Relaxed crystal structures

Pb3Ir2Te3 (R-3), relaxed in r2SCAN+rVV10:
{"group": "R-3", "cell": {"a": 13.526, "c": 16.499}, "sites": [["Ir", "6c", 0, 0, 0.2561], ["Ir", "18f", 0.6669, 0.8352, 0.5901], ["Pb", "18f", 0.8381, -0.0015, 0.1604], ["Pb", "18f", 0.9468, 0.2148, 0.5531], ["Te", "18f", 0.9376, 0.2168, 0.0645], ["Te", "18f", 0.8359, 0.0134, 0.666]]}

ZrPtPb (F-43m), relaxed in r2SCAN+rVV10:
{"group": "F-43m", "cell": {"a": 6.444}, "sites": [["Zr", "4a", 0, 0, 0], ["Pb", "4b", 0.5, 0.5, 0.5], ["Pt", "4c", 0.25, 0.25, 0.25]]}

Ti2Pt2PbSn (P-4m2), relaxed in r2SCAN+rVV10:
{"group": "P-4m2", "cell": {"a": 4.398, "c": 6.227}, "sites": [["Sn", "1a", 0, 0, 0], ["Pb", "1c", 0.5, 0.5, 0.5], ["Ti", "1b", 0.5, 0.5, 0], ["Ti", "1d", 0, 0, 0.5], ["Pt", "2g", 0, 0.5, 0.2417]]}

CsPb (I41/acd), relaxed in r2SCAN+rVV10:
{"group": "I4_1/acd", "origin": 2, "cell": {"a": 12.226, "c": 20.039}, "sites": [["Pb", "32g", 0.0623, 0.1401, 0.9299], ["Cs", "16e", 0.3571, 0, 0.25], ["Cs", "16f", 0.6176, 0.8676, 0.125]]}

Ca3Pb2SnTe6 (C2/m), relaxed in r2SCAN+rVV10:
{"group": "C2/m", "cell": {"a": 7.85, "b": 13.555, "c": 7.907, "beta": 109.14}, "sites": [["Pb", "4g", 0, 0.1661, 0], ["Sn", "2b", 0, 0.5, 0], ["Ca", "2c", 0, 0, 0.5], ["Ca", "4h", 0, 0.6677, 0.5], ["Te", "4i", 0.256, 0, 0.2564], ["Te", "8j", 0.2496, 0.3353, 0.2561]]}

Ca2Pb2YInTe6 (C2/m), relaxed in r2SCAN:
{"group": "C2/m", "cell": {"a": 7.936, "b": 13.53, "c": 8.013, "beta": 108.88}, "sites": [["Pb", "4g", 0, 0.1671, 0], ["In", "2b", 0, 0.5, 0], ["Y", "2c", 0, 0, 0.5], ["Ca", "4h", 0, 0.6659, 0.5], ["Te", "4i", 0.2402, 0, 0.2625], ["Te", "8j", 0.2634, 0.3347, 0.2666]]}

Sr3Pb2SnTe6 (C2/m), relaxed in r2SCAN:
{"group": "C2/m", "cell": {"a": 8.089, "b": 14.014, "c": 8.126, "beta": 109.39}, "sites": [["Pb", "4g", 0, 0.1662, 0], ["Sn", "2b", 0, 0.5, 0], ["Sr", "2c", 0, 0, 0.5], ["Sr", "4h", 0, 0.6676, 0.5], ["Te", "4i", 0.2517, 0, 0.2433], ["Te", "8j", 0.2457, 0.3352, 0.243]]}

CaPbMgTe3 (P3m1), relaxed in r2SCAN:
{"group": "P3m1", "cell": {"a": 4.436, "c": 10.994}, "sites": [["Pb", "1a", 0, 0, 0], ["Te", "1b", "1/3", "2/3", 0.1803], ["Ca", "1c", "2/3", "1/3", 0.3502], ["Te", "1a", 0, 0, 0.5224], ["Mg", "1b", "1/3", "2/3", 0.6707], ["Te", "1c", "2/3", "1/3", 0.8165]]}

CaPbMgTe3 (C2/m), relaxed in r2SCAN:
{"group": "C2/m", "cell": {"a": 7.707, "b": 13.355, "c": 7.739, "beta": 109.25}, "sites": [["Pb", "4g", 0, 0.1634, 0], ["Ca", "2b", 0, 0.5, 0], ["Ca", "2c", 0, 0, 0.5], ["Mg", "4h", 0, 0.6694, 0.5], ["Te", "4i", 0.2746, 0, 0.2722], ["Te", "8j", 0.2487, 0.3288, 0.2673]]}

Li2PbTe2 (P-3m1), relaxed in r2SCAN:
{"group": "P-3m1", "cell": {"a": 4.639, "c": 7.573}, "sites": [["Pb", "1a", 0, 0, 0], ["Te", "2d", "1/3", "2/3", 0.2535], ["Li", "2d", "1/3", "2/3", 0.6272]]}

Ca2Pb2MgSnTe6 (C2/m), relaxed in r2SCAN+rVV10:
{"group": "C2/m", "cell": {"a": 7.766, "b": 13.475, "c": 7.813, "beta": 109.65}, "sites": [["Pb", "4g", 0, 0.1686, 0], ["Sn", "2b", 0, 0.5, 0], ["Mg", "2c", 0, 0, 0.5], ["Ca", "4h", 0, 0.6672, 0.5], ["Te", "4i", 0.2464, 0, 0.2582], ["Te", "8j", 0.2599, 0.3418, 0.2651]]}

CaPbMgTe3 (P3m1), relaxed in r2SCAN+rVV10:
{"group": "P3m1", "cell": {"a": 4.415, "c": 10.949}, "sites": [["Pb", "1a", 0, 0, 0], ["Te", "1b", "1/3", "2/3", 0.1803], ["Ca", "1c", "2/3", "1/3", 0.3502], ["Te", "1a", 0, 0, 0.5224], ["Mg", "1b", "1/3", "2/3", 0.6707], ["Te", "1c", "2/3", "1/3", 0.8167]]}
